Relaxed structures from a DFT study of Mo on Si's site in a stack of amorphous SiO2 between Mo(110) electrodes with 1.8 more O per nm²

They can include metastable forms and reference structures, such as a clean host or a free molecule. Learned potentials proposed many of the starting structures, and made any amorphous part.

A periodic cell (Mo81O88Si41), relaxed in r2SCAN:
210
Lattice="10.3305 0 0 -0.961 10.8722 0 0.6395 -0.0669 28.3016" pbc="T T T"
Mo 0.255 2.506 0.029
Mo 5.304 3.793 0.035
Mo 2.79 4.294 0.015
Mo 5.093 6.427 0.024
Mo -0.259 7.764 0.028
Mo 8.2 0.426 0.051
Mo 2.971 1.716 0.099
Mo 8.013 3.098 0.051
Mo 2.433 7.205 0.061
Mo 7.345 8.527 0.123
Mo 2.091 9.831 0.08
Mo -0.442 10.749 0.06
Mo 7.71 5.812 0.156
Mo 4.39 0.001 2.164
Mo 9.374 1.387 2.214
Mo 6.742 2.087 2.2
Mo 4.146 2.74 2.229
Mo 1.455 3.442 2.214
Mo 9.151 4.106 2.239
Mo 6.513 4.793 2.212
Mo 3.87 5.476 2.181
Mo 1.21 6.153 2.234
Mo 8.919 6.819 2.215
Mo 6.226 7.527 2.188
Mo 3.629 8.18 2.221
Mo 0.979 8.892 2.192
Mo 8.682 9.541 2.181
Mo 6.016 10.268 2.192
Mo 1.694 0.741 2.268
Mo 8.19 0.381 4.429
Mo 5.553 1.047 4.436
Mo 2.898 1.715 4.443
Mo 7.956 3.086 4.439
Mo 2.664 4.441 4.443
Mo 7.702 5.811 4.438
Mo 5.052 6.482 4.433
Mo 2.424 7.171 4.431
Mo -0.219 7.85 4.441
Mo 7.462 8.536 4.421
Mo 4.831 9.201 4.423
Mo 2.182 9.889 4.449
Mo -0.469 10.578 4.443
Mo 0.246 2.432 4.469
Mo 5.306 3.76 4.456
Mo 0.022 5.14 4.472
Mo 4.367 0.025 6.623
Mo 6.498 4.77 6.645
Mo 6.274 7.522 6.62
Mo 1.006 8.873 6.639
Mo 1.678 0.731 6.7
Mo 9.38 1.396 6.717
Mo 6.735 2.065 6.708
Mo 4.091 2.745 6.697
Mo 1.451 3.424 6.675
Mo 9.128 4.125 6.69
Mo 3.835 5.485 6.663
Mo 1.214 6.139 6.71
Mo 8.889 6.853 6.667
Mo 3.627 8.166 6.675
Mo 8.679 9.559 6.693
Mo 6.026 10.213 6.658
Mo 8.236 0.416 8.847
Mo 5.61 1.029 8.83
Mo 2.961 1.625 8.779
Mo -0.035 5.078 8.801
Mo 7.685 5.895 8.789
Mo 5.144 6.466 8.751
Mo -0.248 7.876 8.85
Mo 4.837 9.287 8.762
Mo 2.187 9.905 8.775
Mo 0.161 2.537 8.917
Mo 7.841 3.103 8.879
Mo 5.212 3.902 8.898
Mo 2.583 4.347 8.94
Mo 2.496 7.263 8.934
Mo -0.414 10.386 8.89
Mo 7.355 8.572 8.954
O 1.834 2.704 10.021
O 9.342 6.246 10.308
O 9.758 0.629 10.364
O 6.296 2.949 10.519
O 4.137 6.906 10.551
Si 1.212 8.65 10.828
Si 4.25 5.286 10.886
O 7.118 8.407 10.885
O 2.658 4.975 11.295
Si 9.805 6.449 11.886
O 0.68 7.528 11.921
O 1.746 9.778 11.889
Si 9.802 0.495 12.002
Si 6.43 3.715 11.968
O 8.033 4.174 12.146
O 5.247 4.82 12.13
O 0.943 0.886 12.447
O 0.21 5.066 12.401
Si 7.677 8.507 12.382
O 8.57 9.863 12.5
Si 1.779 4.653 12.616
O 8.803 1.577 12.658
O 8.568 7.154 12.694
O 2.048 3.122 13.034
O 4.061 9.868 13.007
O 6.598 2.742 13.298
Si 8.247 2.957 13.28
Si 2.466 10.054 13.295
O 6.482 8.707 13.46
Si 1.76 1.637 13.596
O 3.07 0.702 13.799
O 2.389 5.526 13.817
Si 5.121 9.277 14.087
O 2.039 9.001 14.48
O 9.084 3.38 14.598
O 0.862 1.845 14.937
O 4.414 8.046 14.871
O 5.316 10.539 15.1
Si 2.347 5.215 15.402
O 5.356 2.239 15.627
Si 10.347 3.059 15.615
Si 2.944 8.157 15.553
O 0.997 4.361 15.778
O 3.683 4.381 15.799
O 2.345 6.719 16.01
Si 6.165 0.906 16.094
O 7.677 1.285 16.476
Si 4.862 3.529 16.486
O 2.569 0.759 16.806
O 6.192 4.416 16.856
O 3.099 9.042 16.909
O 9.762 2.614 17.076
O 5.167 6.794 17.335
O 5.378 0.484 17.491
Si 8.791 1.417 17.631
O 9.648 0.062 17.771
Si 6.316 5.7 17.841
Mo 2.234 10.439 17.82
O 4.276 2.959 17.896
O 7.86 6.178 18.037
O 0.582 9.537 18.067
Si 4.552 1.51 18.547
Si 9.511 9.945 18.74
Si 4.394 6.673 18.795
O 2.841 6.196 18.853
O 8.692 8.555 18.896
O 0.101 6.509 18.956
O 8.019 1.624 19.06
Si 8.864 6.954 19.085
O 5.507 5.536 19.288
O 4.595 8.067 19.551
O 2.493 10.118 19.728
Si 1.506 6.384 19.792
O 5.475 1.719 19.85
O 9.797 10.732 20.14
Si 6.937 1.078 20.155
O 5.797 10.341 20.159
O 8.357 6.624 20.581
O 1.785 7.692 20.686
O 1.364 5.09 20.761
Si 5.151 8.981 20.756
Si 2.319 9.187 21.027
O 6.359 8.232 21.513
O 7.369 1.567 21.616
O 3.823 9.18 21.697
Si -0.208 10.609 21.728
Si 7.419 7.041 21.814
O 1.166 9.793 21.987
Si 1.243 4.498 22.252
O 6.607 5.754 22.294
O 8.775 9.908 22.308
O 10.259 3.539 22.416
O 0.988 1.147 22.481
O 2.495 3.493 22.617
O 8.33 7.499 23.074
Si 7.511 1.565 23.207
O 4.874 4.246 23.248
Si 10.408 2.182 23.323
O 1.243 5.717 23.326
O 9.052 1.351 23.61
Si 5.782 5.506 23.64
Si 8.46 9.009 23.611
O 7.189 3.029 23.773
Si 3.539 3.601 23.848
O 6.563 0.485 23.945
O 4.866 6.751 24.077
O 9.794 9.179 24.523
O 7.132 9.356 24.48
O 3.958 2.305 24.732
O 0.61 2.669 24.783
O 4.418 9.153 24.793
O 2.948 4.631 24.939
O 6.77 5.233 24.919
Si 1.77 5.735 24.884
Si 5.745 10.089 24.947
O 2.478 7.21 25.111
Si 7.231 3.717 25.219
Si 4.074 7.616 25.182
O 0.455 5.168 25.731
O 8.673 3.558 25.948
Si 10.385 3.534 26.085
Si 9.868 9.271 26.11
O 6.097 2.996 26.16
Si 4.475 2.395 26.307
O 5.81 10.497 26.524
O 4.64 7.414 26.727
O 9.109 10.576 26.724
O 9.244 7.908 26.77
O 1.018 9.372 26.833
O 2.449 5.586 27.226
Mo 6.164 0.869 28.246
Mo 5.463 9.095 28.176
Mo 0.741 5.138 28.279

A periodic cell (Mo81O88Si41, net moment 2 μB), relaxed in r2SCAN:
210
Lattice="10.3305 0 0 -0.961 10.8722 0 0.6395 -0.0669 28.3016" pbc="T T T"
Mo 8.182 0.405 0.038
Mo 0.242 2.495 0.029
Mo 5.296 3.78 0.047
Mo 2.779 4.278 0.026
Mo 0.09 5.196 -0.001
Mo 5.079 6.416 0.037
Mo -0.28 7.746 0.033
Mo 2.959 1.705 0.098
Mo 8.007 3.081 0.054
Mo 2.423 7.189 0.069
Mo 7.337 8.502 0.138
Mo 2.083 9.812 0.084
Mo -0.459 10.74 0.072
Mo 7.698 5.796 0.165
Mo 9.358 1.373 2.222
Mo 6.727 2.066 2.203
Mo 4.13 2.722 2.238
Mo 1.442 3.423 2.222
Mo 9.136 4.088 2.249
Mo 6.499 4.775 2.222
Mo 3.855 5.459 2.194
Mo 1.196 6.135 2.245
Mo 8.904 6.803 2.226
Mo 6.21 7.508 2.199
Mo 3.612 8.161 2.235
Mo 0.965 8.875 2.198
Mo 8.665 9.525 2.187
Mo 6.001 10.249 2.196
Mo 3.414 10.854 2.172
Mo 1.68 0.725 2.273
Mo 8.175 0.363 4.435
Mo 5.538 1.029 4.443
Mo 7.686 5.793 4.449
Mo 5.037 6.463 4.444
Mo 2.409 7.153 4.443
Mo -0.236 7.832 4.449
Mo 7.447 8.518 4.431
Mo 4.816 9.182 4.431
Mo 2.882 1.697 4.451
Mo 0.23 2.414 4.477
Mo 7.941 3.069 4.45
Mo 5.292 3.741 4.466
Mo 2.648 4.423 4.453
Mo 0.006 5.122 4.484
Mo 2.166 9.872 4.456
Mo -0.484 10.561 4.451
Mo 4.354 0.007 6.628
Mo 6.257 7.504 6.632
Mo 0.987 8.855 6.647
Mo 1.661 0.715 6.706
Mo 9.365 1.378 6.728
Mo 6.72 2.048 6.716
Mo 4.073 2.728 6.705
Mo 1.434 3.407 6.686
Mo 9.111 4.107 6.705
Mo 6.48 4.752 6.658
Mo 3.818 5.465 6.677
Mo 1.196 6.121 6.723
Mo 8.872 6.837 6.678
Mo 3.61 8.145 6.686
Mo 8.662 9.543 6.699
Mo 6.013 10.191 6.663
Mo 5.585 1 8.815
Mo 2.945 1.606 8.786
Mo -0.054 5.064 8.816
Mo 7.664 5.883 8.799
Mo 5.123 6.445 8.765
Mo 4.821 9.265 8.771
Mo 2.169 9.881 8.778
Mo 8.225 0.402 8.856
Mo 0.14 2.517 8.934
Mo 7.818 3.083 8.896
Mo 5.199 3.883 8.921
Mo 2.474 7.247 8.949
Mo -0.27 7.864 8.855
Mo -0.427 10.374 8.901
Mo 2.56 4.321 8.952
Mo 7.335 8.558 8.97
O 1.818 2.678 10.034
O 9.31 6.247 10.313
O 9.782 0.661 10.37
O 6.32 3.003 10.551
O 4.089 6.885 10.557
Si 1.178 8.687 10.836
Si 4.223 5.269 10.905
O 7.042 8.409 10.903
O 2.636 4.932 11.315
Si 9.764 6.471 11.89
O 0.633 7.56 11.918
O 1.726 9.809 11.904
Si 9.784 0.513 12.008
Si 6.432 3.756 12.005
O 8.03 4.22 12.202
O 5.227 4.838 12.158
O 0.176 5.09 12.397
Si 7.63 8.531 12.387
O 0.902 0.874 12.546
O 8.542 9.875 12.468
O 8.774 1.6 12.635
Si 1.731 4.653 12.628
O 8.524 7.177 12.696
O 4.045 9.921 13.031
O 1.958 3.128 13.099
O 6.599 2.769 13.326
Si 8.248 2.973 13.301
Si 2.448 10.074 13.309
O 6.47 8.783 13.497
Si 1.73 1.638 13.673
O 2.331 5.544 13.816
O 3.048 0.709 13.863
Si 5.09 9.314 14.121
O 2.01 9.003 14.473
O 9.125 3.344 14.609
O 4.385 8.034 14.823
O 0.913 1.816 15.077
O 5.213 10.54 15.197
Si 2.33 5.217 15.398
Si 2.926 8.139 15.526
O 5.34 2.302 15.602
Si 10.346 3.047 15.682
O 3.706 4.428 15.736
O 1.005 4.345 15.824
O 2.312 6.717 16.005
Si 6.078 0.952 16.148
Si 4.971 3.676 16.389
O 7.602 1.324 16.499
O 6.298 4.614 16.62
O 3.085 8.995 16.885
O 9.699 2.631 17.125
O 5.22 6.903 17.3
O 5.249 0.635 17.543
Si 8.663 1.49 17.698
Si 6.393 5.801 17.733
O 9.45 0.111 17.934
O 4.558 3.258 17.895
O 0.38 9.63 17.867
Mo 2.144 10.251 17.916
O 7.941 6.247 17.984
O 2.957 1.276 18.364
Si 4.471 1.784 18.505
O 2.906 6.224 18.843
Si 4.463 6.702 18.764
Si 9.424 9.987 18.774
O 0.16 6.57 18.973
O 8.673 8.573 18.99
O 7.829 1.771 19.078
Si 8.907 6.973 19.1
O 5.602 5.561 19.182
O 4.662 8.061 19.576
O 2.594 9.987 19.743
Si 1.571 6.373 19.795
O 5.277 1.74 19.898
O -0.435 10.711 20.149
Si 6.769 1.158 20.17
O 5.748 10.409 20.162
O 8.386 6.575 20.577
O 1.418 5.044 20.713
O 1.854 7.628 20.762
Si 5.196 9.008 20.76
Si 2.394 9.125 21.079
O 6.455 8.294 21.474
O 7.198 1.634 21.637
Si -0.134 10.587 21.742
Si 7.448 7.05 21.793
O 3.894 9.143 21.751
O 1.241 9.773 22.009
Si 1.287 4.47 22.212
O 6.575 5.798 22.265
O 8.845 9.874 22.295
O 10.303 3.512 22.366
O 1.039 1.119 22.514
O 2.539 3.479 22.606
O 8.349 7.483 23.072
Si 7.478 1.589 23.205
Si 10.411 2.164 23.288
O 4.908 4.246 23.275
O 1.272 5.7 23.278
O 9.04 1.334 23.486
Si 5.794 5.532 23.634
Si 8.486 8.998 23.6
O 7.232 3.052 23.807
Si 3.564 3.598 23.851
O 6.57 0.511 23.999
O 4.861 6.761 24.076
O 9.808 9.164 24.531
O 7.15 9.366 24.456
O 3.968 2.3 24.739
O 0.551 2.656 24.767
Si 1.771 5.73 24.842
O 4.439 9.158 24.829
O 2.948 4.626 24.932
O 6.804 5.279 24.901
Si 5.772 10.091 24.965
O 2.476 7.204 25.099
Si 7.236 3.762 25.237
Si 4.071 7.616 25.188
O 0.455 5.167 25.685
O 8.664 3.594 25.996
Si 10.383 3.547 26.072
Si 9.864 9.268 26.117
O 6.077 3.064 26.161
Si 4.486 2.391 26.313
O 5.865 10.481 26.551
O 4.624 7.391 26.733
O 9.11 10.582 26.717
O 9.228 7.911 26.775
O 1.011 9.361 26.854
O 2.434 5.57 27.242
Mo 5.432 9.073 28.189
Mo 6.141 0.851 28.261

A periodic cell (Mo81O88Si41, net moment 2 μB), relaxed in r2SCAN:
210
Lattice="10.3305 0 0 -0.961 10.8722 0 0.6395 -0.0669 28.3016" pbc="T T T"
Mo 0.261 2.478 0
Mo 5.135 6.466 0.043
Mo -0.442 10.71 0.041
Mo 8.177 0.489 0.12
Mo 2.975 1.741 0.09
Mo 8.021 3.128 0.05
Mo 5.346 3.801 0.056
Mo 2.797 4.314 0.051
Mo 7.766 5.911 0.095
Mo 2.474 7.218 0.064
Mo -0.06 7.816 0.097
Mo 7.395 8.574 0.071
Mo 2.129 9.89 0.165
Mo 4.4 0.017 2.178
Mo 9.387 1.405 2.213
Mo 6.745 2.118 2.232
Mo 4.155 2.748 2.241
Mo 1.467 3.442 2.217
Mo 9.158 4.127 2.229
Mo 6.528 4.806 2.225
Mo 3.891 5.485 2.194
Mo 8.921 6.828 2.206
Mo 6.25 7.537 2.191
Mo 3.645 8.189 2.242
Mo 0.999 8.891 2.243
Mo 8.699 9.547 2.187
Mo 6.032 10.276 2.196
Mo 1.691 0.746 2.264
Mo 1.233 6.148 2.255
Mo 8.203 0.395 4.441
Mo 7.976 3.101 4.442
Mo 7.718 5.829 4.444
Mo 5.067 6.499 4.445
Mo 7.473 8.549 4.433
Mo 4.841 9.217 4.443
Mo 5.569 1.066 4.453
Mo 2.915 1.729 4.454
Mo 0.26 2.442 4.479
Mo 5.32 3.783 4.467
Mo 2.683 4.449 4.453
Mo 0.034 5.154 4.473
Mo 2.446 7.176 4.453
Mo -0.205 7.866 4.455
Mo 2.199 9.902 4.466
Mo -0.457 10.598 4.462
Mo 4.374 0.03 6.636
Mo 6.283 7.535 6.639
Mo 1.688 0.74 6.714
Mo 9.388 1.412 6.728
Mo 6.743 2.078 6.72
Mo 4.102 2.75 6.714
Mo 1.459 3.438 6.684
Mo 9.138 4.137 6.7
Mo 6.505 4.782 6.654
Mo 3.849 5.495 6.685
Mo 1.222 6.149 6.719
Mo 8.896 6.862 6.673
Mo 3.639 8.174 6.691
Mo 1.016 8.879 6.652
Mo 8.688 9.571 6.703
Mo 6.037 10.226 6.676
Mo 2.981 1.637 8.788
Mo -0.033 5.093 8.812
Mo 7.689 5.903 8.8
Mo 5.145 6.469 8.775
Mo 4.847 9.313 8.779
Mo 2.212 9.918 8.79
Mo 8.254 0.429 8.856
Mo 5.633 1.052 8.863
Mo 0.17 2.545 8.93
Mo 7.858 3.121 8.892
Mo 5.225 3.913 8.912
Mo 2.582 4.355 8.947
Mo -0.246 7.89 8.856
Mo -0.404 10.404 8.889
Mo 2.501 7.269 8.953
Mo 7.364 8.583 8.966
O 1.844 2.703 10.03
O 9.329 6.275 10.307
O 9.802 0.661 10.371
O 6.288 2.93 10.529
O 4.125 6.89 10.577
Si 1.201 8.659 10.831
Si 4.242 5.269 10.903
O 7.052 8.413 10.898
O 2.65 4.943 11.307
Si 9.776 6.479 11.888
O 0.642 7.569 11.945
O 1.753 9.817 11.859
Si 9.801 0.49 12.004
Si 6.423 3.696 11.98
O 5.234 4.794 12.15
O 8.025 4.157 12.156
O 0.176 5.084 12.375
Si 7.638 8.521 12.383
O 0.915 0.863 12.54
O 8.569 9.851 12.464
O 8.777 1.557 12.643
Si 1.733 4.652 12.609
O 8.523 7.16 12.693
O 4.061 9.926 13.01
O 1.961 3.126 13.078
O 6.597 2.727 13.312
Si 8.246 2.937 13.284
Si 2.46 10.078 13.276
O 6.48 8.782 13.494
Si 1.742 1.638 13.659
O 3.064 0.711 13.84
O 2.322 5.544 13.801
Si 5.094 9.313 14.107
O 2.008 8.997 14.424
O 9.123 3.327 14.588
O 4.378 8.032 14.798
O 0.925 1.818 15.065
O 5.206 10.532 15.191
Si 2.319 5.218 15.381
Si 2.915 8.142 15.491
O 5.336 2.296 15.592
Si 10.344 3.039 15.666
O 3.693 4.423 15.714
O 0.993 4.346 15.809
O 2.305 6.721 15.984
Si 6.073 0.945 16.141
Si 4.96 3.674 16.367
O 7.597 1.305 16.498
O 6.287 4.611 16.594
O 3.065 9.017 16.84
O 9.695 2.618 17.107
O 5.195 6.896 17.252
O 5.234 0.636 17.534
Si 8.659 1.483 17.695
Si 6.381 5.81 17.693
O 4.544 3.266 17.875
O 7.93 6.258 17.927
O 0.384 9.627 17.892
Mo 2.154 10.251 17.919
O 9.448 0.109 17.959
O 2.939 1.282 18.341
Si 4.453 1.793 18.486
Si 4.444 6.709 18.719
O 2.893 6.21 18.815
Si 9.424 9.976 18.789
O 0.147 6.535 18.952
O 8.675 8.556 18.989
O 7.816 1.782 19.067
Si 8.896 6.953 19.064
O 5.599 5.589 19.151
O 4.62 8.092 19.499
Si 1.56 6.35 19.772
O 2.554 9.999 19.757
O 5.257 1.756 19.881
O 5.716 10.424 20.135
Si 6.748 1.172 20.153
O -0.455 10.68 20.182
O 8.348 6.517 20.522
O 1.427 5.025 20.701
O 1.833 7.613 20.732
Si 5.17 9.01 20.702
Si 2.375 9.102 21.075
O 6.445 8.284 21.37
O 7.173 1.641 21.624
Si 7.388 7.012 21.712
O 3.887 9.11 21.72
Si -0.141 10.548 21.771
O 1.232 9.729 22.032
Si 1.289 4.438 22.197
O 6.471 5.793 22.185
O 10.309 3.474 22.33
O 8.846 9.837 22.34
O 1.039 1.08 22.538
O 2.545 3.455 22.599
O 8.266 7.427 23.008
Si 7.462 1.584 23.191
Si 10.396 2.14 23.274
O 4.911 4.221 23.292
O 1.253 5.66 23.272
O 9.023 1.309 23.459
Si 5.775 5.534 23.602
Si 8.392 8.923 23.582
O 7.249 3.048 23.802
Si 3.564 3.57 23.851
O 6.535 0.516 23.975
O 4.841 6.748 24.08
O 7.042 9.314 24.393
O 9.655 8.976 24.595
O 3.974 2.278 24.743
O 0.522 2.652 24.748
O 6.847 5.312 24.824
Si 1.766 5.703 24.831
O 4.356 9.156 24.777
O 2.941 4.599 24.926
Si 5.693 10.079 24.924
O 2.452 7.18 25.085
Si 7.248 3.798 25.21
Si 4.039 7.615 25.176
O 0.471 5.153 25.708
O 8.663 3.628 25.995
O 6.061 3.158 26.138
Si 10.382 3.531 26.072
Si 9.751 8.967 26.171
Si 4.516 2.401 26.309
O 5.787 10.454 26.507
O 4.612 7.431 26.725
O 0.895 9.271 26.791
O 9.262 7.556 26.872
O 8.806 10.078 26.938
O 2.485 5.584 27.237
Mo 6.165 0.887 28.238
Mo 5.493 9.115 28.17
Mo 0.786 5.109 28.291

A periodic cell (Mo81O88Si41), relaxed in r2SCAN:
210
Lattice="10.3305 0 0 -0.961 10.8722 0 0.6395 -0.0669 28.3016" pbc="T T T"
Mo 0.261 2.468 0.012
Mo 8.017 3.129 0.046
Mo 5.354 3.798 0.049
Mo 2.799 4.306 0.045
Mo 5.133 6.461 0.031
Mo -0.441 10.702 0.034
Mo 8.172 0.482 0.118
Mo 2.971 1.74 0.085
Mo 7.765 5.907 0.087
Mo 2.469 7.212 0.052
Mo -0.065 7.805 0.089
Mo 7.384 8.577 0.058
Mo 2.124 9.888 0.161
Mo 4.397 0.012 2.172
Mo 9.386 1.4 2.207
Mo 6.745 2.117 2.226
Mo 4.153 2.744 2.237
Mo 1.464 3.44 2.212
Mo 9.155 4.126 2.223
Mo 6.526 4.805 2.22
Mo 3.889 5.481 2.184
Mo 1.231 6.146 2.246
Mo 8.919 6.826 2.198
Mo 6.248 7.531 2.185
Mo 3.644 8.184 2.228
Mo 0.995 8.887 2.234
Mo 8.696 9.544 2.179
Mo 6.03 10.271 2.19
Mo 1.689 0.741 2.262
Mo 8.2 0.393 4.435
Mo 5.565 1.063 4.445
Mo 2.912 1.727 4.447
Mo 7.973 3.1 4.438
Mo 2.678 4.449 4.445
Mo 7.715 5.826 4.438
Mo 5.063 6.499 4.436
Mo 2.441 7.173 4.444
Mo -0.21 7.863 4.447
Mo 7.472 8.546 4.423
Mo 4.837 9.215 4.434
Mo 0.255 2.444 4.473
Mo 5.316 3.784 4.46
Mo 0.029 5.154 4.468
Mo 2.195 9.898 4.456
Mo -0.462 10.596 4.454
Mo 4.37 0.034 6.628
Mo 6.501 4.778 6.648
Mo 6.28 7.533 6.626
Mo 1.009 8.882 6.643
Mo 1.68 0.743 6.703
Mo 9.382 1.413 6.722
Mo 6.737 2.08 6.704
Mo 4.089 2.758 6.703
Mo 1.453 3.439 6.679
Mo 9.133 4.137 6.7
Mo 3.842 5.493 6.675
Mo 1.218 6.149 6.713
Mo 8.894 6.865 6.67
Mo 3.634 8.176 6.68
Mo 8.683 9.572 6.699
Mo 6.039 10.219 6.663
Mo 8.232 0.452 8.848
Mo 5.602 1.019 8.797
Mo 2.965 1.642 8.779
Mo -0.038 5.101 8.813
Mo 7.694 5.917 8.788
Mo 5.142 6.474 8.753
Mo 4.838 9.291 8.771
Mo 2.191 9.916 8.774
Mo 0.165 2.553 8.923
Mo 7.843 3.108 8.896
Mo 5.223 3.926 8.926
Mo 2.488 7.277 8.938
Mo -0.252 7.897 8.855
Mo -0.415 10.409 8.892
Mo 2.589 4.358 8.95
Mo 7.354 8.584 8.969
O 1.84 2.715 10.025
O 9.326 6.296 10.312
O 9.779 0.685 10.361
O 4.115 6.941 10.542
O 6.385 3.12 10.559
Si 1.203 8.687 10.826
Si 4.238 5.325 10.896
O 7.029 8.444 10.897
O 2.634 5.004 11.266
O 1.803 9.82 11.847
Si 9.764 6.522 11.895
O 0.645 7.601 11.935
Si 9.765 0.579 12.002
Si 6.458 3.861 12.016
O 8.029 4.396 12.247
O 5.217 4.901 12.17
O 0.188 5.141 12.399
Si 7.576 8.573 12.399
O 0.922 0.781 12.521
O 8.343 10.003 12.514
O 8.911 1.814 12.588
Si 1.742 4.675 12.581
O 8.539 7.264 12.691
O 1.946 3.122 12.944
O 4.057 9.921 13.063
O 6.659 2.838 13.3
Si 8.296 3.12 13.304
Si 2.457 10.107 13.285
O 6.399 8.677 13.518
Si 1.734 1.655 13.586
O 3.078 0.763 13.786
O 2.396 5.515 13.777
Si 5.098 9.362 14.173
O 1.978 9.037 14.432
O 9.119 3.482 14.648
O 0.887 1.918 14.945
O 4.347 8.243 15.072
O 5.377 10.659 15.111
Si 2.387 5.247 15.367
O 5.434 2.363 15.559
Si 10.383 3.117 15.649
Si 2.811 8.236 15.585
O 3.775 4.489 15.728
O 1.068 4.387 15.811
O 2.31 6.744 15.961
Si 6.212 1.035 16.097
Si 5 3.685 16.393
O 7.735 1.398 16.465
O 0.792 10.818 16.462
O 6.345 4.573 16.701
O 2.646 8.99 17.019
O 9.823 2.662 17.118
O 5.232 6.849 17.3
O 5.401 0.678 17.474
Si 8.801 1.499 17.663
O 4.477 3.184 17.844
Si 6.441 5.8 17.761
Mo 1.664 10.354 17.839
O 9.588 0.108 17.874
O 7.99 6.277 17.965
Si 4.616 1.719 18.477
O 3.119 1.118 18.596
O 9.066 8.57 18.749
Si 4.475 6.656 18.763
Si 9.645 10.083 18.752
O 2.943 6.111 18.87
O 0.218 6.427 19.048
Si 9.01 6.982 19.049
O 7.985 1.738 19.063
O 5.661 5.574 19.218
O 4.613 8.063 19.503
O 2.066 9.489 19.543
O 5.44 1.785 19.855
Si 1.629 6.187 19.859
Si 6.904 1.134 20.13
O 5.753 10.395 20.062
O 9.767 10.748 20.238
O 8.341 6.764 20.501
O 1.46 4.804 20.692
Si 5.112 9.04 20.673
O 1.95 7.324 20.962
Si 2.236 8.922 21.025
O 6.317 8.314 21.468
O 7.347 1.533 21.617
O 3.754 9.266 21.558
Si 7.335 7.072 21.712
Si -0.215 10.482 21.805
O 1.097 9.557 21.984
O 6.477 5.782 22.118
Si 1.312 4.285 22.21
O 8.74 9.812 22.349
O 10.325 3.333 22.374
O 2.569 3.316 22.63
O 1.05 0.946 22.659
O 8.196 7.413 23.042
Si 7.501 1.512 23.206
O 4.915 4.199 23.244
O 1.269 5.533 23.254
Si 10.423 2.038 23.368
Si 5.792 5.506 23.545
O 9.036 1.245 23.611
Si 8.343 8.903 23.617
O 7.228 2.982 23.775
O 6.518 0.455 23.933
Si 3.605 3.511 23.854
O 4.864 6.715 24.053
O 7.019 9.279 24.466
O 9.64 8.97 24.587
O 4.047 2.236 24.75
O 6.881 5.276 24.749
O 4.327 9.114 24.745
O 0.58 2.596 24.812
Si 1.787 5.633 24.808
O 2.974 4.542 24.925
Si 5.65 10.048 24.924
O 2.459 7.118 25.038
Si 4.041 7.566 25.148
Si 7.263 3.768 25.167
O 0.489 5.117 25.699
O 8.676 3.595 25.951
O 6.082 3.178 26.132
Si 10.385 3.509 26.089
Si 9.749 8.961 26.163
Si 4.558 2.387 26.321
O 5.715 10.449 26.499
O 4.606 7.403 26.702
O 0.895 9.259 26.778
O 9.254 7.552 26.865
O 8.812 10.079 26.933
O 2.489 5.569 27.228
Mo 6.156 0.88 28.238
Mo 5.501 9.103 28.159
Mo 0.785 5.105 28.279
